Relaxed structures from a DFT study of a free-standing (0001) film of 6 cation layers cut from wurtzite (P63mc) AlN; 2×2 cell, with 3 × (NH2⁻ added on the positive face and H⁺ added on the negative face) per 33 Å² cell

They can include metastable forms, forms that only their symmetry keeps from distorting, and reference structures, such as a clean host or a free molecule. Many lattices were held, and may come from another functional. Learned potentials proposed many of the starting structures, and made any amorphous part.

A film (24 Al, 9 H and 27 N atoms), relaxed in r2SCAN+rVV10:
60
Lattice="6.2034 0 0 3.1017 5.3723 0 0 0 30.4" pbc="T T F"
H 1.543 0.889 6.988
H 3.106 3.595 6.987
H 6.184 3.596 6.988
N 1.543 0.903 8.011
N 4.645 0.902 8.031
N 3.093 3.588 8.01
N 6.197 3.588 8.01
Al 3.152 1.765 8.578
Al 6.138 1.765 8.578
Al 4.645 4.484 8.612
Al 7.747 4.55 8.578
N 3.08 1.807 10.469
N 6.208 1.807 10.468
N 4.645 4.484 10.468
N 7.747 4.468 10.468
Al 1.542 0.914 11.095
Al 4.645 0.902 11.053
Al 3.085 3.584 11.099
Al 6.205 3.585 11.097
N 4.644 0.901 12.949
N 1.541 0.903 12.968
N 3.096 3.59 12.975
N 6.195 3.592 12.971
Al 3.096 1.793 13.577
Al 6.19 1.797 13.577
Al 4.647 4.488 13.586
Al 7.747 4.489 13.584
N 3.09 1.79 15.457
N 6.188 1.802 15.455
N 4.65 4.494 15.462
N 7.75 4.484 15.469
Al 1.53 0.912 16.084
Al 4.644 0.907 16.081
Al 3.109 3.581 16.061
Al 6.193 3.588 16.079
N 3.134 3.567 17.928
N 1.508 0.926 17.971
N 4.64 0.902 17.963
N 6.195 3.594 17.961
Al 7.788 4.461 18.506
Al 3.079 1.787 18.576
Al 6.159 1.82 18.629
Al 4.649 4.506 18.574
N 7.875 4.409 20.335
N 3.052 1.75 20.46
N 4.669 4.551 20.457
N 6.083 1.863 20.568
Al 3.199 3.533 21.037
Al 4.539 0.772 21.057
Al 1.462 0.955 21.128
Al 6.255 3.747 21.062
N 6.854 5.005 22.538
N 3.471 3.394 22.85
N 1.321 1.045 22.995
H 7.62 4.561 23.053
H 3.066 0.025 23.19
H 0.476 0.642 23.39
H 1.367 1.981 23.388
H 3.263 2.581 23.413
H 4.047 4.027 23.389

A film (24 Al, 9 H and 27 N atoms), relaxed in r2SCAN+rVV10:
60
Lattice="6.2034 0 0 3.1017 5.3723 0 0 0 30.8" pbc="T T F"
H 1.546 0.881 7.004
H 3.108 3.586 7.004
H 6.189 3.585 7.004
N 1.547 0.894 8.027
N 4.649 0.893 8.049
N 3.097 3.579 8.027
N 6.201 3.578 8.027
Al 3.155 1.755 8.595
Al 6.142 1.755 8.595
Al 4.649 4.475 8.626
Al 7.75 4.541 8.595
N 3.083 1.797 10.485
N 6.213 1.797 10.486
N 4.649 4.474 10.483
N 7.75 4.459 10.486
Al 1.546 0.902 11.113
Al 4.648 0.893 11.069
Al 3.089 3.575 11.113
Al 6.208 3.574 11.115
N 1.546 0.889 12.988
N 4.646 0.894 12.963
N 3.1 3.582 12.988
N 6.198 3.58 12.992
Al 3.1 1.787 13.593
Al 6.194 1.783 13.595
Al 4.648 4.474 13.609
Al 7.752 4.482 13.595
N 3.092 1.791 15.471
N 6.193 1.78 15.476
N 4.651 4.472 15.491
N 7.754 4.484 15.476
Al 1.547 0.897 16.096
Al 4.635 0.901 16.102
Al 3.094 3.577 16.097
Al 6.213 3.571 16.081
N 6.235 3.558 17.949
N 1.543 0.892 17.979
N 4.613 0.914 17.988
N 3.096 3.582 17.979
Al 4.686 4.453 18.529
Al 3.062 1.808 18.648
Al 6.184 1.775 18.591
Al 7.754 4.495 18.591
N 4.762 4.407 20.364
N 6.156 1.739 20.469
N 7.771 4.538 20.469
N 2.985 1.852 20.59
Al 1.438 0.776 21.074
Al 4.568 0.941 21.147
Al 6.293 3.525 21.053
Al 3.142 3.729 21.075
N 3.754 4.986 22.558
N 6.639 3.34 22.848
N 4.244 1.138 22.955
H 4.562 4.52 22.984
H 3.4 1.617 23.244
H 3.182 5.309 23.33
H 6.086 2.71 23.416
H 6.918 4.146 23.394
H 4.734 0.872 23.796

A film (24 Al, 9 H and 27 N atoms), relaxed in r2SCAN+rVV10:
60
Lattice="6.2034 0 0 3.1017 5.3723 0 0 0 30.6" pbc="T T F"
H 1.548 0.889 7.012
H 3.11 3.596 7.012
H 6.188 3.596 7.013
N 1.548 0.904 8.035
N 3.098 3.589 8.035
N 6.201 3.589 8.035
N 4.65 0.903 8.055
Al 3.157 1.765 8.602
Al 6.143 1.765 8.602
Al 4.649 4.485 8.636
Al 7.751 4.552 8.602
N 3.086 1.806 10.492
N 6.214 1.804 10.493
N 4.649 4.483 10.492
N 7.751 4.468 10.493
Al 1.549 0.912 11.12
Al 4.649 0.902 11.079
Al 3.09 3.583 11.122
Al 6.209 3.582 11.12
N 1.552 0.899 12.994
N 4.649 0.901 12.974
N 3.1 3.59 12.998
N 6.198 3.586 12.995
Al 3.104 1.796 13.605
Al 6.199 1.79 13.6
Al 4.652 4.484 13.613
Al 7.748 4.487 13.603
N 3.105 1.802 15.487
N 6.205 1.785 15.479
N 4.653 4.486 15.491
N 7.741 4.482 15.484
Al 1.557 0.906 16.109
Al 4.653 0.9 16.103
Al 3.095 3.598 16.093
Al 6.196 3.569 16.099
N 1.579 0.911 17.996
N 4.652 0.897 17.982
N 6.182 3.539 17.978
N 3.088 3.622 17.968
Al 6.208 1.749 18.642
Al 3.133 1.842 18.59
Al 4.659 4.482 18.575
Al 7.705 4.475 18.581
N 7.612 4.44 20.44
N 3.19 1.94 20.457
N 4.677 4.493 20.454
N 6.247 1.654 20.557
Al 1.738 0.886 21.033
Al 3.062 3.748 21.019
Al 6.118 3.461 21.08
Al 4.608 0.792 21.255
N 2.936 0.708 22.622
N 8.924 4.738 22.653
N 5.754 3.053 22.868
H 3.034 1.593 23.121
H 8.148 4.374 23.205
H 6.163 2.234 23.302
H 3.452 4.974 23.319
H 6.005 5.357 23.334
H 5.272 3.573 23.588
